Relaxed structures from a DFT study of a vacancy of Al next to a vacancy of O in Al2O3 (C2/m); on the Al site with 4 O at a mean 1.77 Å and the O site with 3 Al at a mean 1.83 Å

They can include metastable forms, forms that only their symmetry keeps from distorting, and reference structures, such as a clean host or a free molecule. Many lattices were held, and may come from another functional. Learned potentials proposed many of the starting structures, and made any amorphous part.

A supercell with the defect (75 Al and 113 O atoms, charge +1, net moment 2 μB), relaxed in HSE06:
188
Lattice="1.3533 11.64 -5.4554 -10.4556 5.82 -5.4297 3.1978 7.275 10.8979" pbc="T T T"
Al -8.434 17.462 -9.276
O -8.079 11.648 -7.564
O -8.064 14.557 -7.566
O -8.042 17.481 -7.568
Al -5.215 13.084 -7.057
Al -5.225 16 -7.05
O -4.258 11.625 -6.798
O -4.279 14.545 -6.76
Al -2.455 14.501 -6.508
Al -8.343 10.185 -6.429
Al -8.348 13.104 -6.43
Al -8.349 16.029 -6.433
O -6.515 10.189 -5.794
O -0.617 11.614 -5.84
O -6.512 13.092 -5.818
O -6.52 15.999 -5.809
O -6.513 18.91 -5.802
O -8.505 8.74 -5.061
O -2.599 10.188 -5.051
O -8.513 11.645 -5.073
O -2.585 13.105 -5.087
O -8.515 14.538 -5.062
O -2.53 16.048 -5.02
Al -0.761 10.177 -4.463
Al -6.657 5.808 -4.437
Al -6.663 8.723 -4.432
Al -6.667 11.64 -4.438
Al -0.755 13.054 -4.438
Al -6.665 14.556 -4.443
Al -6.67 17.466 -4.441
Al -6.677 20.366 -4.444
O 1.077 13.096 -4.154
O -4.812 8.714 -4.102
O 1.077 10.191 -4.137
O -4.816 11.646 -4.146
O -4.809 14.561 -4.136
O -4.812 17.461 -4.126
Al -3.882 7.256 -3.802
Al -3.9 10.186 -3.827
Al -3.892 13.1 -3.832
Al -3.884 16.008 -3.817
O -1.035 14.581 -3.351
O -6.958 4.348 -3.302
O -6.963 7.264 -3.301
O -1.066 8.725 -3.339
O -6.949 10.182 -3.303
O -1.069 11.638 -3.319
O -6.945 13.101 -3.313
O -6.965 16.006 -3.309
O -6.965 18.907 -3.299
O -6.982 21.816 -3.311
O -3.477 4.362 -2.096
O -3.472 7.265 -2.08
O -3.488 10.204 -2.126
O -3.472 13.102 -2.136
O -3.426 16.018 -2.132
O -3.434 18.909 -2.123
Al -0.629 8.773 -1.658
Al -0.662 5.824 -1.608
Al -6.583 7.271 -1.591
Al -6.556 10.189 -1.594
Al -0.662 11.699 -1.608
Al -6.535 13.1 -1.606
Al -0.662 14.679 -1.608
Al -6.543 16.015 -1.603
Al -6.553 18.9 -1.595
Al -6.568 21.814 -1.613
O 0.254 13.167 -1.35
O 0.244 4.36 -1.296
O -5.637 5.815 -1.289
O 0.237 7.292 -1.29
O -5.627 8.719 -1.302
O 0.27 10.229 -1.333
O -5.613 11.639 -1.316
O -5.605 14.559 -1.326
O 0.324 16.082 -1.287
O -5.593 17.46 -1.317
O -5.631 20.365 -1.316
Al -3.819 5.814 -0.953
Al -3.809 8.775 -1.018
Al -3.782 11.667 -0.984
Al 2.091 13.124 -0.991
Al -3.77 14.559 -0.986
Al -3.706 17.454 -0.984
Al -3.798 20.375 -0.993
O -1.954 2.851 -0.444
O -1.949 8.785 -0.425
O -7.845 10.176 -0.36
O -1.954 11.655 -0.358
O -7.826 13.106 -0.362
O -1.971 14.552 -0.371
O -1.929 5.82 -0.245
O -1.932 17.456 -0.215
Al 0.003 17.335 -0.002
O -3.885 7.234 0.448
O -3.935 10.172 0.387
O 1.949 11.646 0.358
O -3.945 13.091 0.375
O 1.97 14.552 0.361
O -3.958 16.001 0.377
O -3.979 18.928 0.371
O -3.948 21.828 0.379
Al -2.047 4.173 0.8
Al -2.053 7.467 0.806
Al -2.11 10.253 1.015
Al -8.101 11.627 1.014
Al -2.095 13.137 0.998
Al -2.208 18.898 1.004
Al -2.167 16.026 1.056
O -0.281 18.89 1.073
O -0.32 4.376 1.34
O -6.173 8.723 1.332
O -0.274 10.205 1.311
O -6.201 11.639 1.329
O -0.259 13.157 1.328
O -6.171 14.546 1.335
O -0.335 16.066 1.257
O -6.19 17.456 1.34
O -6.189 20.376 1.335
O -0.337 7.265 1.372
Al 0.661 2.909 1.61
Al 0.653 5.823 1.591
Al -5.246 7.279 1.646
Al 0.65 8.745 1.611
Al -5.262 10.194 1.619
Al 0.654 11.686 1.604
Al -5.246 13.082 1.62
Al 0.66 14.673 1.599
Al -5.244 16.004 1.62
Al -5.263 18.913 1.622
Al -5.242 21.83 1.616
O -2.377 8.695 2.125
O -2.408 11.665 2.145
O -2.403 20.355 2.136
O -2.447 14.56 2.158
O -2.506 17.491 2.198
O 1.142 5.846 3.245
O 1.091 2.915 3.298
O 1.042 8.71 3.309
O -4.834 10.184 3.322
O 1.044 11.627 3.315
O -4.835 13.085 3.331
O 1.039 14.553 3.322
O -4.866 16.006 3.337
O 1.035 20.317 3.291
O 1.118 17.44 3.392
Al -2.06 8.669 3.86
Al -2.012 11.619 3.854
Al -2.015 14.54 3.853
Al -2.025 17.453 3.862
O -1.107 10.137 4.126
O -6.988 11.627 4.144
O -6.979 14.526 4.139
O -1.078 16.008 4.137
O -1.09 13.083 4.152
Al 0.814 4.382 4.399
O -1.082 7.25 4.356
Al 0.854 7.254 4.44
Al 0.749 10.169 4.45
Al 0.753 13.08 4.435
Al -5.142 11.633 4.467
Al -5.137 14.537 4.465
Al 0.735 15.946 4.499
Al 0.741 18.927 4.501
O -3.348 8.741 5.089
O 2.604 10.19 5.056
O -3.304 11.633 5.103
O 2.592 13.093 5.077
O -3.31 14.555 5.1
O 2.578 16.017 5.056
O 0.579 5.813 5.656
O 0.65 8.731 5.802
O 0.604 11.629 5.816
O -5.293 13.093 5.835
O 0.603 14.54 5.836
Al 2.459 8.72 6.421
Al -3.448 10.172 6.448
Al 2.434 11.63 6.421
Al 2.436 14.533 6.439
O -1.591 10.134 6.791
O -1.613 13.074 6.807
Al -0.637 8.653 7.023
Al -0.68 11.609 7.074
O 2.117 7.273 7.567
O 2.131 10.177 7.555
O 2.119 13.088 7.592
Al 2.578 10.158 9.231
Al 2.539 7.257 9.265
